Relaxed structures from a DFT study of C on As's site at the extrinsic stacking fault on (111) in GaAs (F-43m)

They can include metastable forms, forms that only their symmetry keeps from distorting, and reference structures, such as a clean host or a free molecule. Many lattices were held, and may come from another functional. Learned potentials proposed many of the starting structures, and made any amorphous part.

A periodic cell with the fault and a point defect at one site (83 As, 1 C and 84 Ga atoms, charge -1), relaxed in r2SCAN:
168
Lattice="12.0318 -6.9465 0 0 13.8931 0 0 0 22.9622" pbc="T T T"
As 0.041 0.023 2.34
As 3.97 0.023 2.34
As 2.006 3.425 2.341
As 6.007 -3.469 2.422
As 10.035 -3.478 2.42
As 8.013 0.005 2.422
As 6.009 3.468 2.42
As 10.036 3.477 2.422
As 0 6.936 2.422
As 4.011 6.935 2.422
As 8.03 6.951 2.422
As 2.006 10.429 2.419
Ga 8.024 -4.622 3.234
Ga 10.02 -1.165 3.234
Ga 2.006 -1.135 3.234
Ga 5.976 -1.135 3.191
Ga 0.021 2.303 3.234
Ga 3.992 2.303 3.234
Ga 8.02 2.324 3.234
Ga 2.006 5.741 3.191
Ga 6.024 5.782 3.234
Ga 10.068 5.812 3.191
Ga 0.01 9.259 3.234
Ga 4.002 9.258 3.234
As 8.02 -4.629 5.698
As 2.006 -1.156 5.697
As 10.024 -1.158 5.698
As 6 -1.149 5.67
As 0.003 2.314 5.698
As 4.01 2.314 5.698
As 8.024 2.318 5.698
As 2.006 5.769 5.67
As 6.02 5.788 5.698
As 10.044 5.798 5.669
As 0.002 9.258 5.698
As 4.01 9.258 5.698
Ga 10.03 -5.788 6.52
Ga 4.009 -2.315 6.521
Ga 8.009 -2.308 6.511
Ga 2.007 1.157 6.53
Ga 6.015 1.158 6.521
Ga 10.028 1.157 6.527
Ga 0.001 4.628 6.521
Ga 4.012 4.628 6.521
Ga 8.036 4.639 6.511
Ga 2.006 8.088 6.511
Ga 6.017 8.104 6.527
Ga 0.004 11.578 6.52
As 10.027 -5.789 8.998
As 4.011 -2.317 8.998
As 8.016 -2.313 8.992
As 2.006 1.157 9.005
As 6.017 1.158 8.998
As 10.028 1.157 9.005
As 0 4.63 8.998
As 4.012 4.63 8.998
As 8.028 4.634 8.992
As 2.006 8.096 8.992
As 6.017 8.104 9.005
As 0.001 11.576 8.998
Ga 8.023 -4.628 9.825
Ga 6.013 -1.157 9.827
Ga 10.024 -1.162 9.825
Ga 0 2.315 9.826
Ga 4.012 2.315 9.826
Ga 8.021 2.319 9.825
Ga 2.006 5.784 9.827
Ga 6.019 5.784 9.825
Ga 10.03 5.79 9.827
Ga 0.005 9.261 9.825
Ga 4.007 9.26 9.825
Ga 2.006 12.733 9.826
As 8.027 -4.629 12.284
As 2.006 -1.157 12.283
As 6.014 -1.157 12.284
As 10.027 -1.164 12.284
As 0.002 2.314 12.283
As 4.011 2.314 12.284
As 8.017 2.318 12.285
As 2.006 5.785 12.284
As 6.017 5.782 12.284
As 10.031 5.79 12.283
As 0.006 9.264 12.284
As 4.007 9.264 12.284
Ga 6.017 -3.474 13.11
Ga 10.035 -3.479 13.131
Ga 0.004 0.001 13.119
Ga 4.008 0.001 13.119
Ga 8.022 -0.001 13.11
Ga 2.006 3.469 13.119
Ga 6.009 3.468 13.131
Ga 10.027 3.472 13.11
Ga 0.001 6.946 13.11
Ga 4.012 6.946 13.11
Ga 8.022 6.946 13.11
Ga 2.006 10.428 13.131
As 6.019 -3.473 15.579
As 10.048 -3.486 15.607
As 0.004 0.001 15.59
As 4.009 0.001 15.59
As 8.022 -0.003 15.579
As 2.006 3.469 15.59
As 5.996 3.46 15.608
As 10.025 3.473 15.579
As 0.003 6.947 15.579
As 4.01 6.947 15.579
As 8.022 6.943 15.579
As 2.006 10.443 15.607
Ga 8.025 -4.633 16.407
Ga 6.016 -1.158 16.412
Ga 10.03 -1.16 16.407
Ga 8.02 2.314 16.407
Ga 2.006 5.787 16.412
Ga 6.015 5.787 16.407
Ga 10.029 5.789 16.412
Ga 0.002 9.264 16.407
Ga 4.011 9.264 16.407
Ga 2.007 -1.127 16.461
Ga 0.028 2.3 16.462
Ga 3.985 2.299 16.462
As 8.023 -4.632 18.859
As 6.004 -1.151 18.862
As 10.028 -1.16 18.859
As 2.006 -1.09 18.926
As 0.06 2.281 18.926
As 3.952 2.28 18.927
As 8.02 2.315 18.859
As 2.006 5.773 18.862
As 6.016 5.786 18.859
As 10.04 5.795 18.861
As 0.002 9.263 18.859
As 4.011 9.262 18.859
Ga 10.042 -5.771 19.684
Ga 8.011 -2.31 19.667
Ga 12.024 -2.337 19.684
Ga 6.003 1.176 19.684
Ga 10.027 1.157 19.677
Ga 4.021 4.609 19.684
Ga 8.033 4.637 19.667
Ga 2.006 8.091 19.667
Ga 6.017 8.103 19.677
Ga 0.024 11.58 19.684
Ga 3.989 11.58 19.684
Ga 2.006 1.156 20.069
As 10.123 -5.799 22.131
As 8.012 -2.311 22.122
As 3.971 -2.23 22.131
As 5.921 1.148 22.131
C 2.006 1.157 22.119
As 10.027 1.157 22.131
As 0.056 4.551 22.131
As 3.956 4.551 22.132
As 8.032 4.636 22.122
As 2.006 8.092 22.122
As 6.017 8.103 22.131
As 0.041 11.664 22.131
Ga 0.33 0.189 22.802
Ga 3.682 0.189 22.801
Ga 2.006 3.091 22.802
Ga 10.033 -3.477 22.912
Ga 5.976 -3.438 22.925
Ga 7.97 0.016 22.925
Ga 6.012 3.469 22.913
Ga 10.069 3.509 22.925
Ga 0.012 6.892 22.925
Ga 4 6.892 22.925
Ga 8.075 6.963 22.925
Ga 2.006 10.425 22.912
